Relaxed structures from a DFT study of these cases:
- SiH4 adsorbed on Si(100)-(2×1), with one Cl on each dimer atom
- the reaction Cl* + SiH4 → H* + SiH3Cl on Si(100)-(2×1), with one Cl on each dimer atom
- the reaction SiH4 → SiH3* + H* (opening one of the surface's Si-Si bonds) on Si(100)-(2×1), with one Cl on each dimer atom

They can include metastable forms and reference structures, such as a clean host or a free molecule. Learned potentials proposed many of the starting structures, and made any amorphous part.

A slab (Cl8H20Si57), relaxed in r2SCAN+rVV10 with the first 32 atoms held:
85
Lattice="10.8715 0 0 0 10.8715 0 0 0 27.5" pbc="T T F"
H 0.805 0.805 6.004
H 6.24 0.804 6
H 1.913 1.913 6.004
H 7.35 1.914 6
H 3.523 3.523 6.004
H 8.958 3.522 6
H 4.63 4.63 6.004
H 10.068 4.632 6
H 0.804 6.24 6
H 6.241 6.241 6.004
H 7.348 7.348 6.004
H 1.914 7.35 6
H 3.522 8.958 6
H 8.959 8.959 6.004
H 4.632 10.068 6
H 10.066 10.066 6.004
Si 0 0 6.927
Si 5.436 0 6.927
Si 2.718 2.718 6.927
Si 8.154 2.718 6.927
Si 0 5.436 6.927
Si 5.436 5.436 6.927
Si 2.718 8.154 6.927
Si 8.154 8.154 6.927
Si 4.077 1.359 8.286
Si 9.513 1.359 8.286
Si 1.359 4.077 8.286
Si 6.795 4.077 8.286
Si 4.077 6.795 8.286
Si 9.513 6.795 8.286
Si 1.359 9.513 8.286
Si 6.795 9.513 8.286
Si 8.133 0.021 9.644
Si 5.458 2.696 9.642
Si 10.85 2.74 9.644
Si 8.175 5.415 9.643
Si 2.697 5.457 9.643
Si 0.021 8.132 9.643
Si 5.415 8.176 9.643
Si 2.739 10.85 9.644
Si 1.358 1.357 10.925
Si 4.077 4.077 10.924
Si 6.796 6.795 10.923
Si 9.512 9.513 10.925
Si 6.795 1.359 11.078
Si 9.512 4.076 11.077
Si 1.358 6.795 11.077
Si 4.077 9.513 11.077
Si 2.718 2.718 12.247
Si 5.438 5.435 12.247
Si 8.153 8.154 12.249
Si 0 -0.001 12.251
Si 5.436 0 12.475
Si 8.154 2.717 12.476
Si -0.001 5.435 12.475
Si 2.717 8.153 12.475
Si 9.577 1.293 13.732
Si 4.012 1.423 13.728
Si 1.423 4.012 13.728
Si 6.73 4.141 13.728
Si 4.142 6.73 13.726
Si 9.447 6.858 13.728
Si 6.86 9.448 13.731
Si 1.294 9.576 13.731
Si 2.215 0.502 14.944
Si 0.504 2.215 14.943
Si 4.932 3.22 14.943
Si 3.222 4.932 14.937
Si 7.648 5.939 14.942
Si 5.936 7.651 14.944
Si 10.367 8.655 14.943
Si 8.656 10.368 14.948
Cl 2.708 0.007 16.881
Cl 0.013 2.717 16.879
Cl 5.42 2.728 16.881
Cl 2.732 5.435 16.875
Cl 8.143 5.446 16.879
Cl 5.439 8.143 16.881
Cl 10.865 8.152 16.877
Cl 8.163 10.861 16.885
H 10.45 5.262 18.913
H 1.386 6.744 19.537
H 1.592 4.362 19.906
Si 0.653 5.509 19.902
H 0.06 5.67 21.251

A slab (Cl8H20Si57), relaxed in r2SCAN+rVV10 with the first 32 atoms held:
85
Lattice="10.8715 0 0 0 10.8715 0 0 0 27.5" pbc="T T F"
H 0.805 0.805 6.004
H 6.24 0.804 6
H 1.913 1.913 6.004
H 7.35 1.914 6
H 3.523 3.523 6.004
H 8.958 3.522 6
H 4.63 4.63 6.004
H 10.068 4.632 6
H 0.804 6.24 6
H 6.241 6.241 6.004
H 7.348 7.348 6.004
H 1.914 7.35 6
H 3.522 8.958 6
H 8.959 8.959 6.004
H 4.632 10.068 6
H 10.066 10.066 6.004
Si 0 0 6.927
Si 5.436 0 6.927
Si 2.718 2.718 6.927
Si 8.154 2.718 6.927
Si 0 5.436 6.927
Si 5.436 5.436 6.927
Si 2.718 8.154 6.927
Si 8.154 8.154 6.927
Si 4.077 1.359 8.286
Si 9.513 1.359 8.286
Si 1.359 4.077 8.286
Si 6.795 4.077 8.286
Si 4.077 6.795 8.286
Si 9.513 6.795 8.286
Si 1.359 9.513 8.286
Si 6.795 9.513 8.286
Si 8.133 0.021 9.643
Si 5.458 2.696 9.641
Si 10.85 2.74 9.643
Si 8.175 5.414 9.642
Si 2.697 5.458 9.642
Si 0.022 8.131 9.642
Si 5.414 8.176 9.642
Si 2.739 10.85 9.642
Si 1.358 1.358 10.922
Si 4.078 4.078 10.922
Si 6.795 6.794 10.921
Si 9.512 9.512 10.922
Si 6.795 1.359 11.076
Si 9.513 4.077 11.076
Si 1.359 6.796 11.077
Si 4.077 9.513 11.076
Si 0 -0.001 12.245
Si 2.718 2.719 12.242
Si 5.437 5.436 12.244
Si 8.153 8.152 12.243
Si 5.436 0 12.472
Si 8.153 2.718 12.473
Si 0 5.436 12.473
Si 2.718 8.153 12.474
Si 9.578 1.293 13.724
Si 4.012 1.425 13.722
Si 1.425 4.012 13.723
Si 6.73 4.143 13.724
Si 4.143 6.73 13.726
Si 9.447 6.86 13.725
Si 6.86 9.446 13.723
Si 1.293 9.578 13.727
Si 2.216 0.505 14.937
Si 0.504 2.216 14.935
Si 4.933 3.221 14.938
Si 3.222 4.932 14.937
Si 7.65 5.94 14.938
Si 5.94 7.651 14.941
Si 10.366 8.659 14.938
Si 8.653 10.369 14.937
Cl 2.721 0.009 16.87
Cl -0.001 2.719 16.868
Cl 5.429 2.724 16.872
Cl 2.725 5.427 16.873
Cl 8.146 5.443 16.874
Cl 5.449 8.148 16.878
Cl 10.86 8.161 16.873
Cl 8.14 10.867 16.868
H 0.105 10.788 18.746
H 9.324 1.463 19.607
Si 10.351 0.458 19.974
H 9.709 10.229 20.733
H 0.518 1.1 20.816

A slab (Cl8H20Si57), relaxed in r2SCAN+rVV10 with the first 32 atoms held:
85
Lattice="10.8715 0 0 0 10.8715 0 0 0 27.5" pbc="T T F"
H 0.805 0.805 6.004
H 6.24 0.804 6
H 1.913 1.913 6.004
H 7.35 1.914 6
H 3.523 3.523 6.004
H 8.958 3.522 6
H 4.63 4.63 6.004
H 10.068 4.632 6
H 0.804 6.24 6
H 6.241 6.241 6.004
H 7.348 7.348 6.004
H 1.914 7.35 6
H 3.522 8.958 6
H 8.959 8.959 6.004
H 4.632 10.068 6
H 10.066 10.066 6.004
Si 0 0 6.927
Si 5.436 0 6.927
Si 2.718 2.718 6.927
Si 8.154 2.718 6.927
Si 0 5.436 6.927
Si 5.436 5.436 6.927
Si 2.718 8.154 6.927
Si 8.154 8.154 6.927
Si 4.077 1.359 8.286
Si 9.513 1.359 8.286
Si 1.359 4.077 8.286
Si 6.795 4.077 8.286
Si 4.077 6.795 8.286
Si 9.513 6.795 8.286
Si 1.359 9.513 8.286
Si 6.795 9.513 8.286
Si 8.134 0.021 9.644
Si 5.458 2.696 9.642
Si 10.85 2.74 9.644
Si 8.175 5.415 9.643
Si 2.696 5.458 9.643
Si 0.022 8.131 9.644
Si 5.415 8.176 9.643
Si 2.739 10.85 9.644
Si 1.358 1.358 10.925
Si 4.077 4.077 10.924
Si 6.796 6.795 10.924
Si 9.512 9.512 10.925
Si 6.795 1.359 11.077
Si 9.513 4.077 11.077
Si 1.359 6.796 11.078
Si 4.078 9.513 11.078
Si 2.717 2.719 12.247
Si 5.437 5.437 12.247
Si 0.001 10.87 12.249
Si 8.153 8.153 12.25
Si 5.437 -0.001 12.475
Si 8.154 2.717 12.474
Si 0 5.436 12.476
Si 2.719 8.153 12.476
Si 9.579 1.293 13.728
Si 4.013 1.423 13.726
Si 1.424 4.013 13.73
Si 6.731 4.142 13.725
Si 4.143 6.73 13.73
Si 9.448 6.859 13.731
Si 6.861 9.448 13.732
Si 1.295 9.577 13.731
Si 2.216 0.504 14.943
Si 0.503 2.214 14.941
Si 4.935 3.221 14.939
Si 3.222 4.932 14.944
Si 7.651 5.937 14.942
Si 5.939 7.65 14.947
Si 10.367 8.658 14.944
Si 8.656 10.372 14.946
Cl 2.713 0.011 16.88
Cl 8.162 0.002 16.881
Cl -0.001 2.705 16.876
Cl 5.435 2.724 16.873
Cl 2.732 5.42 16.883
Cl 8.144 5.433 16.878
Cl 5.447 8.141 16.885
Cl 10.859 8.165 16.881
H 9 3.241 19.345
H 7.115 1.726 19.405
H 6.777 4.098 19.757
Si 7.695 2.96 19.988
H 7.894 2.767 21.443

A slab (Cl8H20Si57), relaxed in r2SCAN+rVV10 with the first 32 atoms held:
85
Lattice="10.8715 0 0 0 10.8715 0 0 0 27.5" pbc="T T F"
H 0.805 0.805 6.004
H 6.24 0.804 6
H 1.913 1.913 6.004
H 7.35 1.914 6
H 3.523 3.523 6.004
H 8.958 3.522 6
H 4.63 4.63 6.004
H 10.068 4.632 6
H 0.804 6.24 6
H 6.241 6.241 6.004
H 7.348 7.348 6.004
H 1.914 7.35 6
H 3.522 8.958 6
H 8.959 8.959 6.004
H 4.632 10.068 6
H 10.066 10.066 6.004
Si 0 0 6.927
Si 5.436 0 6.927
Si 2.718 2.718 6.927
Si 8.154 2.718 6.927
Si 0 5.436 6.927
Si 5.436 5.436 6.927
Si 2.718 8.154 6.927
Si 8.154 8.154 6.927
Si 4.077 1.359 8.286
Si 9.513 1.359 8.286
Si 1.359 4.077 8.286
Si 6.795 4.077 8.286
Si 4.077 6.795 8.286
Si 9.513 6.795 8.286
Si 1.359 9.513 8.286
Si 6.795 9.513 8.286
Si 8.133 0.021 9.643
Si 5.458 2.696 9.641
Si 10.85 2.74 9.643
Si 8.175 5.415 9.642
Si 2.696 5.458 9.642
Si 0.022 8.131 9.642
Si 5.415 8.176 9.642
Si 2.739 10.85 9.643
Si 1.358 1.357 10.922
Si 4.077 4.077 10.922
Si 6.796 6.795 10.921
Si 9.512 9.512 10.922
Si 6.794 1.359 11.076
Si 9.513 4.077 11.075
Si 1.359 6.796 11.076
Si 4.078 9.513 11.077
Si 2.718 2.718 12.243
Si 5.438 5.437 12.243
Si 8.153 8.154 12.245
Si 0 10.87 12.244
Si 5.436 0 12.473
Si 8.153 2.718 12.472
Si 0 5.437 12.473
Si 2.718 8.154 12.474
Si 9.577 1.292 13.722
Si 4.012 1.425 13.724
Si 1.425 4.014 13.723
Si 6.73 4.144 13.723
Si 4.143 6.729 13.724
Si 9.447 6.86 13.725
Si 6.861 9.448 13.727
Si 1.294 9.578 13.726
Si 2.214 0.506 14.938
Si 0.502 2.215 14.931
Si 4.935 3.221 14.937
Si 3.222 4.933 14.937
Si 7.65 5.94 14.939
Si 5.938 7.651 14.94
Si 10.368 8.658 14.938
Si 8.657 10.37 14.942
Cl 2.703 0.015 16.877
Cl 5.439 2.724 16.869
Cl 10.86 2.712 16.864
Cl 2.72 5.427 16.871
Cl 8.146 5.445 16.874
Cl 5.439 8.149 16.874
Cl 10.863 8.163 16.873
Cl 8.166 10.864 16.879
H 2.954 2.704 18.913
H 1.147 4.141 19.648
H 1.016 1.75 20.005
Si 1.927 2.919 19.958
H 2.587 3.084 21.276

A slab (Cl8H20Si57), relaxed in r2SCAN+rVV10 with the first 32 atoms held:
85
Lattice="10.8715 0 0 0 10.8715 0 0 0 27.5" pbc="T T F"
H 0.805 0.805 6.004
H 6.24 0.804 6
H 1.913 1.913 6.004
H 7.35 1.914 6
H 3.523 3.523 6.004
H 8.958 3.522 6
H 4.63 4.63 6.004
H 10.068 4.632 6
H 0.804 6.24 6
H 6.241 6.241 6.004
H 7.348 7.348 6.004
H 1.914 7.35 6
H 3.522 8.958 6
H 8.959 8.959 6.004
H 4.632 10.068 6
H 10.066 10.066 6.004
Si 0 0 6.927
Si 5.436 0 6.927
Si 2.718 2.718 6.927
Si 8.154 2.718 6.927
Si 0 5.436 6.927
Si 5.436 5.436 6.927
Si 2.718 8.154 6.927
Si 8.154 8.154 6.927
Si 4.077 1.359 8.286
Si 9.513 1.359 8.286
Si 1.359 4.077 8.286
Si 6.795 4.077 8.286
Si 4.077 6.795 8.286
Si 9.513 6.795 8.286
Si 1.359 9.513 8.286
Si 6.795 9.513 8.286
Si 8.133 0.021 9.644
Si 5.458 2.696 9.642
Si 10.85 2.74 9.644
Si 8.175 5.415 9.643
Si 2.697 5.458 9.643
Si 0.021 8.132 9.644
Si 5.415 8.175 9.643
Si 2.739 10.85 9.643
Si 1.357 1.357 10.924
Si 4.078 4.077 10.924
Si 6.796 6.795 10.924
Si 9.511 9.513 10.926
Si 6.795 1.359 11.078
Si 9.512 4.076 11.077
Si 1.359 6.796 11.077
Si 4.078 9.513 11.077
Si -0.001 0 12.249
Si 2.718 2.718 12.245
Si 5.439 5.435 12.248
Si 8.154 8.153 12.251
Si 5.437 0 12.475
Si 8.153 2.717 12.476
Si -0.001 5.436 12.475
Si 2.718 8.153 12.475
Si 9.578 1.294 13.731
Si 4.013 1.424 13.726
Si 1.424 4.012 13.726
Si 6.731 4.141 13.731
Si 4.143 6.73 13.727
Si 9.448 6.859 13.732
Si 6.861 9.448 13.733
Si 1.294 9.578 13.728
Si 2.216 0.504 14.941
Si 0.504 2.216 14.942
Si 4.932 3.219 14.944
Si 3.222 4.932 14.937
Si 7.65 5.94 14.946
Si 5.937 7.651 14.946
Si 10.37 8.657 14.944
Si 8.657 10.369 14.948
Cl 2.711 0.008 16.876
Cl 0.012 2.71 16.88
Cl 5.417 2.723 16.882
Cl 2.722 5.425 16.873
Cl 8.143 5.449 16.884
Cl 5.433 8.141 16.882
Cl 0.004 8.165 16.878
Cl 8.163 10.862 16.885
H 2.78 8.881 19.232
H 1.559 6.811 19.505
H 3.968 6.832 19.726
Si 2.724 7.598 19.971
H 2.586 7.867 21.421

A slab (Cl8H20Si57), relaxed in r2SCAN+rVV10 with the first 32 atoms held:
85
Lattice="10.8715 0 0 0 10.8715 0 0 0 27.5" pbc="T T F"
H 0.805 0.805 6.004
H 6.24 0.804 6
H 1.913 1.913 6.004
H 7.35 1.914 6
H 3.523 3.523 6.004
H 8.958 3.522 6
H 4.63 4.63 6.004
H 10.068 4.632 6
H 0.804 6.24 6
H 6.241 6.241 6.004
H 7.348 7.348 6.004
H 1.914 7.35 6
H 3.522 8.958 6
H 8.959 8.959 6.004
H 4.632 10.068 6
H 10.066 10.066 6.004
Si 0 0 6.927
Si 5.436 0 6.927
Si 2.718 2.718 6.927
Si 8.154 2.718 6.927
Si 0 5.436 6.927
Si 5.436 5.436 6.927
Si 2.718 8.154 6.927
Si 8.154 8.154 6.927
Si 4.077 1.359 8.286
Si 9.513 1.359 8.286
Si 1.359 4.077 8.286
Si 6.795 4.077 8.286
Si 4.077 6.795 8.286
Si 9.513 6.795 8.286
Si 1.359 9.513 8.286
Si 6.795 9.513 8.286
Si 8.133 0.021 9.643
Si 5.458 2.696 9.641
Si 10.85 2.74 9.643
Si 8.175 5.415 9.642
Si 2.696 5.458 9.642
Si 0.022 8.131 9.642
Si 5.415 8.176 9.642
Si 2.739 10.85 9.643
Si 1.358 1.358 10.923
Si 4.078 4.078 10.921
Si 6.795 6.794 10.921
Si 9.512 9.512 10.922
Si 6.795 1.359 11.076
Si 9.513 4.077 11.076
Si 1.359 6.796 11.076
Si 4.077 9.513 11.076
Si 0 -0.001 12.245
Si 2.718 2.719 12.241
Si 5.437 5.436 12.244
Si 8.153 8.152 12.244
Si 5.436 0 12.472
Si 8.154 2.718 12.473
Si 0 5.436 12.473
Si 2.718 8.153 12.474
Si 9.578 1.293 13.725
Si 4.012 1.426 13.721
Si 1.425 4.012 13.722
Si 6.73 4.143 13.724
Si 4.142 6.73 13.724
Si 9.447 6.86 13.725
Si 6.86 9.446 13.724
Si 1.294 9.578 13.727
Si 2.217 0.505 14.936
Si 0.504 2.216 14.935
Si 4.933 3.221 14.937
Si 3.221 4.932 14.937
Si 7.65 5.939 14.938
Si 5.939 7.651 14.94
Si 10.366 8.659 14.939
Si 8.654 10.369 14.938
Cl 2.725 0.008 16.868
Cl 5.428 2.725 16.872
Cl 10.87 2.719 16.866
Cl 2.725 5.427 16.873
Cl 8.144 5.441 16.873
Cl 5.441 8.145 16.875
Cl 10.859 8.164 16.875
Cl 8.143 10.864 16.872
H 0.179 10.845 18.786
H 9.364 1.479 19.65
Si 10.246 0.334 19.975
H 9.417 10.048 20.385
H 0.279 0.709 21.087
